Relaxed structures from a DFT study of an O vacancy holding one H in amorphous Ga-Zn oxide (Ga:Zn = 5:1)

They can include metastable forms and reference structures, such as a clean host or a free molecule. Learned potentials proposed many of the starting structures, and made any amorphous part.

A periodic cell (Ga60HO101Zn12, charge -1), relaxed in HSE06:
174
Lattice="12.8936 0 0 0 12.8936 0 0 0 12.8936" pbc="T T T"
O 5.913 0.192 0.018
O 9.359 1.051 0.088
O 11.943 2.537 0.131
O 2.104 2.934 0.146
Ga 7.499 1.15 0.161
O 3.744 11.667 0.17
O 0.5 5.02 0.293
O 1.068 0.005 0.413
Zn 7.254 7.576 0.384
O 0.251 7.568 0.462
Ga 5.377 4.991 0.618
O 3.622 5.575 0.567
O 3.43 8.722 0.609
Ga 12.28 9.411 0.629
Ga 2.202 4.548 0.998
O 11.582 11.158 1.047
Zn 10.099 12.385 1.039
O 10.737 8.415 1.196
O 7.99 9.274 1.171
Zn 2.233 1.335 1.313
O 8.611 4.005 1.318
O 11.064 5.929 1.377
O 6.106 6.521 1.423
Ga 4.844 12.348 1.437
O 5.63 3.574 1.632
O 0.876 10.114 1.582
Ga 0.014 6.303 1.826
Ga 0.226 11.899 1.799
Ga 12.105 2.23 1.935
O 7.474 1.374 1.994
Ga 2.494 9.354 2.019
O 3.81 0.727 2.306
Ga 7.257 3.195 2.29
Ga 9.978 4.726 2.272
O 11.416 0.577 2.382
O 1.495 5.288 2.549
O 8.847 11.848 2.466
O 0.955 2.226 2.606
Ga 8.624 10.041 2.744
O 5.993 11.649 2.674
O 11.263 3.562 2.889
Ga 10.588 7.501 2.917
Ga 5.744 6.716 3.149
O 3.439 10.516 3.07
O 2.071 8.014 3.207
Ga 7.393 12.815 3.186
O 12.359 7.22 3.444
O 1.042 12.439 3.45
O 9.529 6.029 3.514
Ga 2.576 6.31 3.604
O 9.915 9.019 3.659
O 4.263 5.738 3.785
O 5.712 8.396 3.811
Zn 5.204 10.212 3.763
Ga 4.395 0.811 4.035
O 7.541 3.575 4.039
Ga 10.733 0.609 4.142
Ga 0.932 1.236 4.175
O 6.216 0.898 4.301
O 7.825 10.056 4.418
Zn 2.237 11.138 4.434
O 6.632 6.143 4.647
Ga 0.711 8.081 4.623
O 4.413 2.539 4.705
Zn 11.875 3.506 4.716
O 0.635 9.936 4.771
H 8.029 12.472 4.853
O 12.212 1.575 4.951
Zn 8.371 5.226 4.963
Ga 6.345 2.621 5.112
O 11.017 11.949 5.127
O 1.715 6.552 5.188
O 3.639 12.472 5.212
Ga 6.502 8.063 5.474
Ga 9.246 9.256 5.453
Ga 9.408 2.106 5.593
Ga 4.915 5.46 5.552
O 1.853 1.924 5.698
Ga 12.078 10.57 5.67
O 10.189 3.85 5.788
Ga 7.377 11.388 5.895
O 5.939 10.051 5.955
O 12.774 4.471 6.136
O 10.992 9.122 6.13
O 8.212 7.882 6.175
O 7.712 2.321 6.321
Ga 3.498 2.839 6.26
O 3.184 4.64 6.293
O 5.671 3.982 6.376
O 5.109 7.1 6.433
Ga 1.472 5.334 6.516
O 3.097 9.684 6.524
O 0.484 8.025 6.705
O 8.799 10.6 6.813
O 8.118 5.304 6.972
Ga 3.732 12.765 7.035
Zn 11.147 12.822 6.991
Ga 11.18 4.756 7.07
O 9.756 1.163 7.229
O 10.693 6.538 7.223
O 6.92 12.692 7.246
Ga 1.143 1.462 7.348
Ga 4.708 9.948 7.31
O 12.351 11.293 7.37
O 4.037 1.618 7.541
Ga 11.715 8.075 7.481
Ga 2 8.664 7.513
O 1.956 12.679 7.616
Ga 6.86 4.283 7.778
Ga 8.879 6.784 7.754
Ga 8.04 1.238 7.869
O 12.39 1.138 8.042
O 4.64 11.598 8.116
Ga 4.799 7.052 8.244
O 1.103 5.42 8.311
O 2.96 7.276 8.316
O 1.784 2.731 8.527
Ga 8.637 10.072 8.533
Ga 0.866 11.496 8.501
O 5.404 8.746 8.58
O 7.271 2.809 8.812
O 11.494 4.271 8.847
O 5.76 5.556 8.83
O 8.833 8.302 8.835
O 1.493 9.817 8.906
Ga 6.326 12.183 8.942
Ga 0.439 3.854 9.234
O 11.925 8.536 9.198
O 7.104 10.576 9.398
Zn 3.4 1.869 9.524
O 8.986 5.842 9.52
O 8.071 0.302 9.557
Ga 2.112 6.208 9.639
O 10.005 10.854 9.609
Ga 12.321 0.909 9.857
O 5.536 0.566 10.033
O 4.769 3.097 10.233
Ga 10.449 5.023 10.221
O 0.482 12.314 10.164
Ga 6.395 2.181 10.314
Ga 5.841 9.383 10.331
Ga 5.065 4.866 10.443
Ga 10.945 9.435 10.398
O 0.002 2.486 10.558
O 3.568 5.83 10.644
Zn 8.476 7.369 10.618
Ga 0.973 9.259 10.609
Ga 9.343 12.354 10.557
O 10.711 0.746 10.702
O 0.901 4.832 10.78
O 1.361 7.465 10.816
O 3.043 0.5 10.997
O 5.032 10.904 11.013
O 4.41 8.47 11.139
O 9.836 3.736 11.37
O 11.325 6.28 11.375
O 7.169 8.686 11.505
O 2.073 10.458 11.487
Ga 4.69 12.637 11.523
O 9.79 8.672 11.605
O 12.351 9.655 11.597
Ga 1.722 12.274 11.687
Ga 0.226 6.368 11.847
O 7.28 2.518 11.86
O 6.196 5.15 11.864
Ga 10.424 2.131 11.983
Ga 0.522 3.356 12.116
Ga 3.761 9.961 12.133
O 8.847 11.538 12.128
Zn 8.137 4.405 12.269
Zn 3.612 7.143 12.25
Ga 8.464 9.809 12.354
O 8.661 6.421 12.511
Ga 10.365 7.075 12.819

A periodic cell (Ga60O102Zn12), relaxed in r2SCAN:
174
Lattice="12.8936 0 0 0 12.8936 0 0 0 12.8936" pbc="T T T"
O 0.504 4.879 0.132
O 9.343 1.066 0.175
Ga 7.502 1.236 0.188
O 11.921 2.383 0.178
O 3.561 5.566 0.201
O 3.835 11.724 0.218
O 2.131 2.826 0.272
O 0.256 7.491 0.431
Zn 7.244 7.616 0.361
O 1.106 0.021 0.464
Ga 5.344 5.124 0.53
Ga 12.305 9.336 0.615
O 3.429 8.775 0.658
Zn 10.116 12.254 0.813
Ga 2.213 4.558 0.881
O 11.591 11.057 0.963
O 10.732 8.325 1.23
O 7.952 9.365 1.157
O 8.556 4.012 1.333
O 11.108 5.755 1.283
O 5.993 6.664 1.385
Ga 5.036 12.4 1.417
Zn 2.295 1.255 1.507
O 0.881 10.09 1.58
O 5.534 3.788 1.676
Ga 12.837 6.303 1.831
Ga 0.21 11.868 1.791
O 7.233 1.461 2
Ga 12.11 2.123 1.98
Ga 2.504 9.391 2.079
O 11.577 0.374 2.262
Ga 7.149 3.299 2.305
Ga 9.986 4.668 2.256
O 3.951 0.673 2.376
O 1.495 5.33 2.413
O 9.038 11.949 2.46
O 6.202 11.673 2.631
O 0.915 2.163 2.739
Ga 8.452 10.208 2.74
O 11.174 3.403 2.911
Ga 10.449 7.573 2.971
Ga 7.651 0.123 3.246
Ga 5.77 6.798 3.151
O 2.02 8.021 3.214
O 3.501 10.476 3.169
O 12.245 7.252 3.419
O 9.503 6.005 3.465
O 1.1 12.348 3.484
Ga 2.527 6.31 3.572
O 9.559 9.012 3.679
Zn 5.314 10.236 3.672
O 4.246 5.87 3.783
O 6.039 8.489 3.804
Ga 10.706 0.102 3.864
Ga 4.549 0.599 4.104
O 7.502 3.53 4.081
O 9.167 1.062 4.185
Ga 0.844 1.091 4.265
O 7.913 10.736 4.512
O 6.392 0.643 4.561
Ga 0.635 8.064 4.589
Zn 2.301 11.035 4.584
O 4.489 2.364 4.691
Zn 11.856 3.293 4.704
O 6.588 6.131 4.665
O 0.606 9.924 4.712
O 11.98 1.282 4.932
Zn 8.347 5.248 4.908
O 1.539 6.45 5.091
O 10.873 11.676 5.076
Ga 6.328 2.559 5.166
O 3.693 12.39 5.307
Ga 9.186 9.457 5.501
Ga 9.268 2.185 5.642
Ga 4.874 5.457 5.559
Ga 6.461 7.986 5.588
O 1.788 1.872 5.712
O 10.188 3.776 5.725
Ga 12.095 10.483 5.718
O 5.913 9.952 6.033
O 12.757 4.249 6.104
O 3.134 4.569 6.145
Ga 7.187 11.369 6.104
Ga 3.517 2.78 6.201
O 8.204 7.976 6.173
O 10.912 9.11 6.157
O 5.613 3.958 6.37
Ga 1.417 5.226 6.414
O 7.639 2.424 6.466
O 5.051 7.062 6.509
O 3.008 9.832 6.497
O 0.401 8.105 6.602
Zn 11.279 0.086 6.781
O 8.175 5.274 6.879
O 8.735 10.685 6.913
Ga 11.192 4.667 7.045
O 9.726 1.116 7.111
O 10.685 6.445 7.128
Ga 3.759 12.74 7.121
O 12.407 11.422 7.288
O 6.857 12.751 7.278
Ga 1.195 1.501 7.429
Ga 11.662 7.985 7.442
Ga 1.884 8.768 7.44
Ga 4.628 9.877 7.36
O 4.046 1.624 7.546
Ga 6.936 4.206 7.705
Ga 8.879 6.748 7.721
O 1.996 12.728 7.744
Ga 8.073 1.228 7.942
O 12.394 1.235 8.056
O 2.834 7.391 8.146
O 1.009 5.479 8.165
O 4.67 11.544 8.17
Ga 4.7 6.959 8.392
Ga 0.833 11.556 8.546
O 1.839 2.801 8.559
O 5.329 8.693 8.631
Ga 8.684 10.025 8.587
O 11.512 4.221 8.84
O 6.02 5.529 8.753
O 8.901 8.252 8.831
O 7.351 2.796 8.885
O 1.425 9.861 8.915
Ga 6.336 12.149 9.018
Ga 0.497 3.942 9.234
O 11.947 8.376 9.163
O 7.128 10.529 9.41
O 8.125 0.208 9.545
Zn 3.426 1.928 9.534
O 9.01 5.801 9.493
Ga 2.09 6.292 9.489
O 10.095 10.779 9.62
Ga 12.319 1.005 9.873
O 5.557 0.612 10.019
O 3.869 6.085 9.992
Ga 10.477 5 10.204
O 0.454 12.389 10.208
O 4.771 3.157 10.284
Ga 5.217 4.916 10.331
Ga 5.845 9.375 10.339
Ga 6.39 2.232 10.351
Ga 11.024 9.313 10.378
Ga 9.437 12.3 10.518
O 0.044 2.588 10.593
O 1.16 5.019 10.614
Zn 8.493 7.317 10.606
O 10.708 0.785 10.714
Ga 1.109 9.295 10.663
O 1.582 7.517 10.914
O 3.057 0.554 11
O 5.094 10.95 11.007
O 4.427 8.533 11.222
O 11.386 6.258 11.33
O 9.863 3.761 11.418
O 7.217 8.669 11.481
O 2.151 10.548 11.503
Ga 4.698 12.677 11.513
O 9.849 8.618 11.617
O 12.424 9.575 11.576
Ga 1.726 12.347 11.705
O 6.24 5.246 11.821
Ga 0.306 6.319 11.777
O 7.3 2.596 11.882
Ga 10.37 2.136 12.022
O 8.953 11.512 12.114
Zn 3.434 7.279 12.203
Ga 3.83 10.039 12.21
Ga 0.523 3.143 12.261
Zn 8.143 4.45 12.276
Ga 8.529 9.777 12.331
O 8.666 6.422 12.532
O 5.984 0.225 12.837
Ga 10.408 6.989 12.818

A periodic cell (Ga60HO101Zn12, charge +1), relaxed in r2SCAN:
174
Lattice="12.8936 0 0 0 12.8936 0 0 0 12.8936" pbc="T T T"
O 5.885 0.152 0.056
O 9.319 1.078 0.102
O 11.905 2.551 0.101
O 2.089 2.963 0.083
Ga 7.461 1.163 0.16
O 3.675 11.653 0.167
O 0.456 5.033 0.28
Zn 7.183 7.553 0.267
O 1.012 0.007 0.373
O 0.224 7.58 0.462
Ga 5.321 5.01 0.627
O 3.572 5.606 0.575
O 3.466 8.707 0.582
Ga 12.277 9.403 0.622
Zn 10.139 12.376 0.937
Ga 2.158 4.557 0.985
O 7.864 9.249 1.124
O 11.591 11.152 1.092
Zn 2.142 1.377 1.215
O 10.691 8.448 1.216
O 8.573 4.006 1.298
O 11.022 5.953 1.378
O 6.065 6.561 1.379
Ga 4.707 12.428 1.413
O 0.914 10.106 1.546
O 5.563 3.666 1.756
Ga 12.876 6.307 1.822
Ga 0.269 11.869 1.784
Ga 12.049 2.224 1.903
O 7.326 1.407 2.014
Ga 2.519 9.335 1.991
O 8.705 11.752 2.143
Ga 9.95 4.72 2.248
O 3.659 0.794 2.297
Ga 7.217 3.255 2.296
O 11.319 0.609 2.421
O 0.91 2.246 2.545
O 1.455 5.277 2.56
Ga 8.549 9.986 2.68
O 11.231 3.561 2.883
Ga 10.546 7.485 2.923
Ga 7.441 12.732 2.95
O 5.662 12.13 3.038
Ga 5.778 6.754 3.109
O 3.484 10.484 3.082
O 2.056 8.021 3.197
O 1.055 12.425 3.433
O 9.518 5.987 3.531
O 12.327 7.221 3.459
Ga 2.57 6.315 3.57
O 4.282 5.796 3.731
O 9.686 8.92 3.664
Ga 4.363 0.43 3.948
O 5.963 8.421 3.866
Ga 1.002 1.25 4.102
O 7.663 3.457 4.052
Zn 5.061 10.129 4.077
Ga 10.841 0.681 4.23
O 7.942 10.532 4.4
Zn 2.194 11.06 4.44
Zn 11.944 3.586 4.648
O 6.664 5.999 4.575
Ga 0.698 8.056 4.636
O 0.606 9.93 4.717
O 7.464 0.292 4.761
O 4.902 1.966 4.815
H 8.387 0.601 4.922
O 12.325 1.645 4.974
Zn 8.49 5.142 4.985
O 1.793 6.56 5.212
O 11 11.984 5.166
Ga 6.569 2.63 5.253
O 3.634 12.29 5.257
Ga 9.184 9.443 5.448
Ga 4.889 5.374 5.481
Ga 6.607 7.717 5.479
O 2.031 1.841 5.593
Ga 12.086 10.593 5.646
Ga 9.627 2.174 5.818
O 10.252 3.941 5.822
O 5.855 10.313 5.891
O 3.228 4.455 6.04
Ga 7.283 11.541 5.955
O 12.841 4.461 6.092
O 10.935 9.189 6.09
Ga 3.703 2.677 6.181
O 8.231 8 6.194
O 5.672 3.91 6.368
O 5.129 6.984 6.407
O 3.143 9.609 6.438
O 7.884 2.447 6.473
Ga 1.576 5.248 6.457
O 0.455 8.065 6.661
O 8.752 10.761 6.832
O 8.034 5.409 6.933
Ga 11.302 4.847 7.073
Ga 3.726 12.704 7.074
Zn 11.099 12.716 7.113
Ga 1.151 1.457 7.234
O 10.727 6.596 7.195
Ga 4.718 9.949 7.286
O 6.882 12.827 7.314
O 9.8 1.146 7.412
O 12.33 11.225 7.387
Ga 11.694 8.177 7.464
Ga 2.01 8.646 7.461
O 1.93 12.653 7.544
O 4.09 1.546 7.569
Ga 8.922 6.818 7.746
Ga 6.866 4.327 7.82
O 12.409 1.121 7.982
Ga 8.064 1.299 8.018
O 1.182 5.36 8.246
Ga 4.795 7.041 8.233
O 4.62 11.557 8.186
O 2.963 7.256 8.275
O 1.795 2.698 8.449
O 5.466 8.725 8.498
Ga 8.637 10.116 8.527
Ga 0.871 11.48 8.48
O 11.526 4.299 8.833
O 5.734 5.541 8.837
O 8.94 8.354 8.814
O 7.243 2.864 8.891
O 1.555 9.814 8.859
Ga 6.302 12.205 8.986
Ga 0.471 3.826 9.197
O 11.975 8.602 9.194
O 7.093 10.589 9.389
Zn 3.343 1.851 9.515
O 8.988 5.855 9.471
Ga 2.093 6.206 9.616
O 10.022 10.894 9.581
O 8.037 0.327 9.651
Ga 12.32 0.915 9.809
O 5.497 0.58 10.067
O 0.449 12.292 10.131
O 4.687 3.098 10.245
Ga 10.452 5.036 10.206
Ga 5.821 9.376 10.284
Ga 6.317 2.212 10.361
Ga 10.93 9.457 10.393
O 0.031 2.475 10.52
Ga 5.021 4.862 10.456
Ga 0.928 9.255 10.542
O 3.533 5.834 10.646
Zn 8.489 7.38 10.578
Ga 9.362 12.365 10.566
O 10.719 0.763 10.698
O 0.87 4.849 10.743
O 1.345 7.47 10.79
O 3.001 0.485 10.985
O 4.367 8.459 11.046
O 5.05 10.892 11.045
O 9.785 3.744 11.328
O 11.3 6.303 11.364
O 7.158 8.671 11.436
O 2.047 10.441 11.45
Ga 4.644 12.621 11.52
O 9.772 8.681 11.598
O 12.335 9.669 11.597
Ga 1.668 12.25 11.654
Ga 0.206 6.386 11.83
O 7.195 2.556 11.914
O 6.156 5.158 11.875
Ga 10.384 2.148 11.96
Ga 0.487 3.379 12.079
Ga 3.734 9.938 12.085
O 8.89 11.529 12.13
Zn 8.103 4.43 12.246
Zn 3.584 7.143 12.209
Ga 8.426 9.812 12.334
O 8.64 6.415 12.469
Ga 10.333 7.104 12.814

A periodic cell (Ga60HO101Zn12, charge +1), relaxed in HSE06:
174
Lattice="12.8936 0 0 0 12.8936 0 0 0 12.8936" pbc="T T T"
O 5.895 0.18 0.041
O 9.318 1.07 0.076
Ga 7.471 1.182 0.149
O 11.904 2.548 0.103
O 2.076 2.974 0.088
O 3.707 11.663 0.168
O 0.455 5.039 0.267
Zn 7.196 7.558 0.286
O 0.221 7.58 0.45
O 1.04 12.892 0.367
Ga 5.328 5.013 0.63
O 3.581 5.6 0.564
O 3.472 8.718 0.59
Ga 12.279 9.406 0.616
Ga 2.157 4.575 0.966
Zn 10.139 12.375 0.952
O 7.887 9.249 1.129
O 11.614 11.161 1.083
Zn 2.132 1.391 1.224
O 10.706 8.444 1.211
O 8.575 4.015 1.307
O 11.026 5.959 1.377
O 6.058 6.567 1.387
Ga 4.723 12.476 1.395
O 0.922 10.091 1.541
O 5.578 3.676 1.76
Ga 12.874 6.319 1.813
Ga 0.299 11.853 1.761
Ga 12.029 2.229 1.908
O 7.342 1.413 2.003
Ga 2.524 9.325 2.001
Ga 9.953 4.732 2.247
O 8.703 11.748 2.158
O 3.66 0.807 2.296
Ga 7.225 3.255 2.299
O 11.27 0.633 2.418
O 0.888 2.238 2.549
O 1.456 5.292 2.537
Ga 8.551 9.985 2.689
O 11.227 3.574 2.88
Ga 10.554 7.491 2.922
Ga 7.437 12.74 2.939
O 5.657 12.156 3.016
Ga 5.76 6.743 3.115
O 3.474 10.464 3.106
O 2.055 8.017 3.209
O 1.043 12.43 3.415
O 9.521 5.997 3.525
O 12.332 7.228 3.451
Ga 2.553 6.308 3.577
O 4.264 5.799 3.743
O 9.699 8.924 3.66
Ga 4.365 0.428 3.941
O 5.942 8.395 3.891
Ga 0.976 1.245 4.102
O 7.653 3.454 4.054
Zn 5.04 10.098 4.102
Ga 10.817 0.681 4.223
O 7.929 10.493 4.402
Zn 2.174 11.072 4.427
O 6.648 5.978 4.569
Ga 0.695 8.062 4.637
Zn 11.925 3.579 4.655
O 0.594 9.932 4.728
O 7.469 0.253 4.753
O 4.895 1.968 4.811
H 8.372 0.59 4.923
O 12.3 1.642 4.957
Zn 8.489 5.144 4.982
O 1.769 6.546 5.209
O 11.005 11.992 5.165
O 3.617 12.308 5.249
Ga 6.551 2.651 5.258
Ga 9.175 9.419 5.446
Ga 4.869 5.368 5.486
Ga 6.609 7.676 5.48
O 2.001 1.832 5.596
Ga 12.071 10.592 5.653
Ga 9.607 2.18 5.814
O 10.243 3.941 5.829
O 5.836 10.341 5.896
O 3.213 4.439 6.025
Ga 7.287 11.526 5.952
O 12.829 4.463 6.095
O 10.929 9.187 6.091
Ga 3.678 2.66 6.156
O 8.23 7.974 6.18
O 5.663 3.918 6.373
O 5.133 6.965 6.418
O 7.865 2.422 6.461
Ga 1.566 5.236 6.454
O 3.149 9.604 6.475
O 0.458 8.071 6.66
O 8.739 10.728 6.829
O 8.026 5.404 6.939
Ga 11.295 4.843 7.074
Ga 3.721 12.695 7.068
Zn 11.115 12.75 7.087
O 10.72 6.589 7.191
Ga 1.171 1.445 7.258
Ga 4.726 9.953 7.303
O 6.909 12.816 7.315
O 9.807 1.173 7.411
O 12.328 11.238 7.383
Ga 11.691 8.166 7.451
Ga 2.004 8.648 7.479
O 4.062 1.543 7.55
O 1.933 12.641 7.554
Ga 6.852 4.332 7.824
Ga 8.921 6.805 7.753
O 12.425 1.116 7.991
Ga 8.073 1.296 8.016
O 1.207 5.345 8.246
Ga 4.792 7.044 8.239
O 4.63 11.569 8.18
O 2.962 7.261 8.286
O 1.789 2.689 8.471
O 5.458 8.725 8.512
Ga 8.632 10.105 8.53
Ga 0.858 11.481 8.483
O 11.536 4.31 8.832
O 5.729 5.545 8.843
O 8.886 8.339 8.808
O 7.247 2.864 8.878
O 1.522 9.811 8.87
Ga 6.314 12.21 8.979
Ga 0.474 3.831 9.203
O 11.938 8.581 9.178
O 7.09 10.592 9.381
Zn 3.357 1.863 9.516
O 9.001 5.852 9.474
O 8.053 0.326 9.649
Ga 2.096 6.204 9.62
O 10.011 10.878 9.587
Ga 12.329 0.92 9.816
O 5.519 0.584 10.063
O 0.467 12.307 10.133
O 4.704 3.106 10.237
Ga 10.457 5.031 10.205
Ga 5.834 9.383 10.294
Ga 6.329 2.218 10.35
Ga 10.94 9.454 10.389
O 0.015 2.488 10.526
Ga 5.023 4.868 10.462
O 3.542 5.846 10.643
Zn 8.498 7.382 10.582
Ga 0.956 9.261 10.568
Ga 9.368 12.359 10.568
O 10.728 0.754 10.695
O 0.878 4.853 10.74
O 1.336 7.469 10.781
O 3.024 0.487 10.984
O 5.062 10.898 11.049
O 4.389 8.473 11.07
O 9.798 3.738 11.326
O 11.3 6.293 11.367
O 7.17 8.681 11.445
O 2.072 10.45 11.455
Ga 4.663 12.624 11.51
O 9.787 8.678 11.597
O 12.347 9.669 11.588
Ga 1.693 12.258 11.645
Ga 0.202 6.387 11.821
O 7.201 2.566 11.901
O 6.153 5.155 11.881
Ga 10.393 2.141 11.951
Ga 0.48 3.383 12.084
Ga 3.755 9.95 12.102
O 8.91 11.515 12.127
Zn 8.117 4.432 12.248
Zn 3.603 7.151 12.216
Ga 8.443 9.805 12.337
O 8.646 6.423 12.474
Ga 10.341 7.104 12.812

A periodic cell (Ga60HO101Zn12, charge +1), relaxed in r2SCAN:
174
Lattice="12.8936 0 0 0 12.8936 0 0 0 12.8936" pbc="T T T"
O 5.897 0.113 0.021
O 9.347 1.091 0.12
O 11.9 2.569 0.118
O 2.083 2.969 0.098
Ga 7.494 1.07 0.153
O 3.678 11.634 0.151
O 0.446 5.042 0.297
Zn 7.181 7.585 0.272
O 1.013 0.005 0.369
O 0.212 7.587 0.464
Ga 5.289 5.052 0.601
O 3.541 5.626 0.565
O 3.464 8.7 0.555
Ga 12.278 9.413 0.623
Ga 2.146 4.562 1.002
Zn 10.164 12.411 1.006
O 7.849 9.284 1.121
O 11.607 11.164 1.122
Zn 2.146 1.373 1.218
O 10.685 8.468 1.228
O 8.529 4.043 1.331
O 11.011 5.97 1.38
O 6.039 6.595 1.36
Ga 4.737 12.4 1.386
O 0.936 10.093 1.533
O 5.493 3.751 1.805
Ga 12.872 6.323 1.835
Ga 0.313 11.85 1.781
Ga 12.028 2.238 1.922
O 7.301 1.381 2.004
Ga 2.539 9.311 1.986
O 8.666 11.822 2.137
Ga 7.131 3.21 2.177
Ga 9.936 4.755 2.248
O 3.669 0.761 2.263
O 11.254 0.651 2.454
O 0.893 2.237 2.545
O 1.449 5.279 2.58
Ga 8.528 10.053 2.665
O 11.182 3.567 2.905
Ga 10.532 7.535 2.942
O 5.658 12.082 3.003
Ga 5.801 6.729 3.105
O 3.506 10.423 3.104
Ga 7.445 12.757 3.094
O 2.037 7.997 3.182
O 1.061 12.418 3.429
O 12.309 7.237 3.468
O 9.529 6.007 3.559
Ga 2.582 6.308 3.589
O 4.299 5.791 3.733
O 9.625 8.955 3.666
Ga 4.362 0.37 3.919
O 6.022 8.376 3.906
H 8.478 2.666 3.964
O 7.688 3.244 4.016
Ga 0.996 1.242 4.106
Zn 5.132 10.122 4.066
Ga 10.813 0.712 4.266
O 7.942 10.669 4.375
Zn 2.207 11.028 4.438
O 6.726 5.884 4.517
Ga 0.697 8.056 4.636
Zn 11.927 3.588 4.666
O 0.594 9.932 4.699
O 7.255 0.433 4.827
O 4.852 1.938 4.765
O 12.323 1.659 4.973
Zn 8.609 5.215 5.087
O 1.798 6.564 5.225
O 10.991 12.008 5.184
O 3.577 12.291 5.244
Ga 6.598 2.209 5.348
Ga 4.93 5.262 5.445
Ga 9.133 9.527 5.446
Ga 6.667 7.581 5.474
O 2.008 1.846 5.598
Ga 12.079 10.605 5.631
Ga 9.648 2.126 5.92
O 10.235 3.957 5.863
O 5.853 10.468 5.868
Ga 7.267 11.725 5.938
O 3.237 4.434 6.03
Ga 3.706 2.649 6.145
O 12.838 4.481 6.091
O 10.897 9.227 6.083
O 8.247 8.026 6.188
O 5.7 3.782 6.302
O 5.173 6.883 6.367
O 3.171 9.589 6.42
Ga 1.593 5.236 6.459
O 7.922 2.548 6.56
O 0.448 8.091 6.654
O 8.706 10.836 6.823
O 7.996 5.469 6.952
Ga 11.318 4.88 7.09
Ga 3.702 12.688 7.058
Zn 11.079 12.684 7.145
Ga 1.146 1.457 7.239
O 10.722 6.624 7.195
Ga 4.757 9.964 7.244
O 6.866 0.047 7.379
Ga 11.682 8.221 7.45
Ga 2.024 8.648 7.447
O 12.323 11.204 7.387
O 9.798 1.127 7.503
O 1.914 12.649 7.547
O 4.076 1.531 7.551
Ga 6.863 4.26 7.75
Ga 8.926 6.852 7.776
O 12.399 1.116 7.977
Ga 8.072 1.344 8.123
O 1.188 5.352 8.249
Ga 4.809 7.016 8.18
O 2.975 7.245 8.247
O 4.607 11.556 8.178
O 5.485 8.707 8.446
O 1.785 2.689 8.467
Ga 8.616 10.159 8.51
Ga 0.864 11.472 8.479
O 11.528 4.32 8.846
O 5.715 5.498 8.79
O 8.937 8.4 8.816
O 1.556 9.806 8.849
O 7.237 2.893 8.959
Ga 6.26 12.228 8.998
Ga 0.473 3.828 9.214
O 11.964 8.626 9.189
O 7.068 10.612 9.369
Zn 3.356 1.843 9.508
O 9.004 5.896 9.487
Ga 2.103 6.217 9.603
O 10.005 10.919 9.583
O 8.014 0.359 9.737
Ga 12.319 0.919 9.806
O 5.462 0.605 10.071
O 0.431 12.285 10.127
Ga 10.455 5.055 10.221
Ga 5.805 9.377 10.246
O 4.669 3.095 10.282
Ga 6.303 2.22 10.423
Ga 5.021 4.862 10.423
Ga 10.909 9.472 10.389
O 0.013 2.48 10.533
Ga 0.905 9.252 10.529
O 3.532 5.83 10.639
Zn 8.48 7.409 10.589
Ga 9.364 12.382 10.59
O 10.722 0.776 10.703
O 0.864 4.849 10.759
O 1.34 7.469 10.782
O 2.98 0.482 10.982
O 4.355 8.459 11.009
O 5.021 10.894 10.997
O 9.775 3.758 11.337
O 11.297 6.322 11.375
O 7.142 8.693 11.426
O 2.027 10.435 11.44
Ga 4.621 12.613 11.51
O 9.756 8.705 11.609
O 12.318 9.671 11.597
Ga 1.653 12.244 11.645
Ga 0.206 6.387 11.837
O 6.15 5.146 11.863
Ga 10.393 2.161 11.961
O 7.179 2.538 11.987
Ga 0.485 3.383 12.092
Ga 3.722 9.934 12.057
O 8.862 11.559 12.147
Zn 8.093 4.437 12.244
Zn 3.558 7.151 12.18
Ga 8.401 9.841 12.328
O 8.631 6.432 12.483
Ga 10.326 7.125 12.822
